Relaxed structures: Pnma Bi2S3(100) on Pnma Sb2Se3(100)

1 cell of Bi2S3(100) on 1 of Sb2Se3(100), with [010] along [010]; the film is strained by +4.8% and +0.1% in the plane and −1.5% along its normal. The learned potential PET-MAD placed the film on the substrate, for up to three pairs of terminations. DFT then relaxed up to 6 Å on each side of the interface, with the rest of the substrate held and the rest of the film rigid, and the same atoms of each slab alone.

The interface (16 Bi, 24 S, 16 Sb and 24 Se atoms), relaxed in r2SCAN+rVV10:
80
Lattice="3.9915 0 0 0 11.6356 0 0 0 60.48" pbc="T T F"
Se 0.994 2.22 7.377
Sb 2.986 0.526 8.249
Se 2.988 5.281 8.195
Sb 0.992 4.043 9.439
Se 0.998 10.084 9.373
Sb 2.988 7.879 10.356
Se 2.992 1.492 10.627
Se 0.994 6.416 11.459
Sb 0.993 11.212 11.702
Se 2.994 9.385 12.527
Se 0.998 3.567 13.481
Sb 2.994 5.378 14.261
Se 2.994 0.633 14.473
Se 0.998 7.304 15.362
Sb 0.998 1.996 15.643
Sb 2.994 9.64 16.362
Se 2.994 4.331 16.642
Se 0.998 11.002 17.532
Sb 0.998 6.258 17.744
Se 2.994 8.068 18.523
Se 0.998 2.251 19.478
Sb 2.994 0.44 20.257
Se 2.994 5.184 20.469
Se 0.998 10.149 21.359
Sb 0.998 3.822 21.639
Sb 2.994 7.814 22.358
Se 2.994 1.487 22.639
Se 0.998 6.451 23.528
Sb 0.998 11.196 23.741
Se 2.994 9.385 24.52
Se 1.011 3.571 25.509
Sb 3.009 5.368 26.29
Se 3.006 0.637 26.462
Se 1.009 7.306 27.436
Sb 1.009 1.96 27.663
Sb 3.007 9.582 28.375
Se 3.006 4.329 28.671
Se 1.01 11.011 29.502
Sb 1.002 6.202 29.802
Se 3.004 8.056 30.548
S 1.022 2.329 31.458
Bi 3.019 0.565 32.111
S 3.018 5.23 32.452
S 1.022 10.309 33.273
Bi 1.021 3.938 33.607
Bi 3.018 8.043 34.103
S 3.018 1.572 34.477
S 1.022 6.658 35.198
Bi 1.021 11.397 35.625
S 3.018 9.574 36.265
S 1.026 3.768 37.054
Bi 3.021 5.575 37.678
S 3.023 0.83 38.094
S 1.029 7.4 38.867
Bi 1.026 2.187 39.221
Bi 3.022 9.704 39.674
S 3.022 4.48 40.027
S 1.029 11.049 40.807
Bi 1.03 6.316 41.224
S 3.022 8.123 41.844
S 1.026 2.296 42.655
Bi 3.022 0.491 43.281
S 3.019 5.234 43.696
S 1.023 10.3 44.476
Bi 1.025 3.877 44.823
Bi 3.02 8.001 45.282
S 3.019 1.582 45.633
S 1.022 6.649 46.407
Bi 1.02 11.386 46.828
S 3.019 9.577 47.453
S 1.029 3.748 48.24
Bi 3.026 5.58 48.908
S 3.025 0.834 49.318
S 1.032 7.387 50.015
Bi 1.029 2.257 50.41
Bi 3.022 9.977 50.995
S 3.024 4.442 51.247
S 1.026 11.159 52.2
Bi 1.033 6.482 52.378
S 3.028 8.143 53.071

The strained slab of Pnma Bi2S3(100) alone (16 Bi and 24 S atoms), relaxed in r2SCAN+rVV10:
40
Lattice="3.9915 0 0 0 11.6356 0 0 0 35.84" pbc="T T F"
S 1.017 2.358 7.117
Bi 3.013 0.685 7.808
S 3.013 5.351 8.002
S 1.016 10.282 8.923
Bi 1.017 4.152 9.2
Bi 3.013 8.078 9.771
S 3.014 1.577 10.172
S 1.017 6.674 10.866
Bi 1.014 11.406 11.269
S 3.013 9.567 11.931
S 1.032 3.764 12.72
Bi 3.027 5.571 13.344
S 3.029 0.826 13.76
S 1.035 7.396 14.534
Bi 1.032 2.183 14.887
Bi 3.028 9.7 15.34
S 3.029 4.476 15.693
S 1.035 11.045 16.473
Bi 1.037 6.312 16.89
S 3.029 8.119 17.51
S 1.032 2.292 18.321
Bi 3.028 0.487 18.947
S 3.025 5.231 19.361
S 1.029 10.296 20.142
Bi 1.031 3.874 20.489
Bi 3.027 7.997 20.948
S 3.025 1.579 21.299
S 1.028 6.645 22.073
Bi 1.027 11.382 22.494
S 3.025 9.573 23.119
S 1.036 3.744 23.906
Bi 3.032 5.576 24.574
S 3.031 0.83 24.984
S 1.038 7.383 25.681
Bi 1.035 2.253 26.076
Bi 3.028 9.974 26.662
S 3.03 4.438 26.913
S 1.032 11.155 27.866
Bi 1.039 6.478 28.044
S 3.034 8.139 28.737
